Relaxed structures from a DFT study of Ti3Al (P63/mmc)

They can include metastable forms and reference structures, such as a clean host or a free molecule. Learned potentials proposed many of the starting structures, and made any amorphous part.

A crystal (Ti3Al), relaxed in rev-vdW-DF2:
{"group": "P6_3/mmc", "cell": {"a": 5.715, "c": 4.634}, "sites": [["Al", "2d", "1/3", "2/3", 0.75], ["Ti", "6h", 0.1696, 0.3392, 0.25]]}
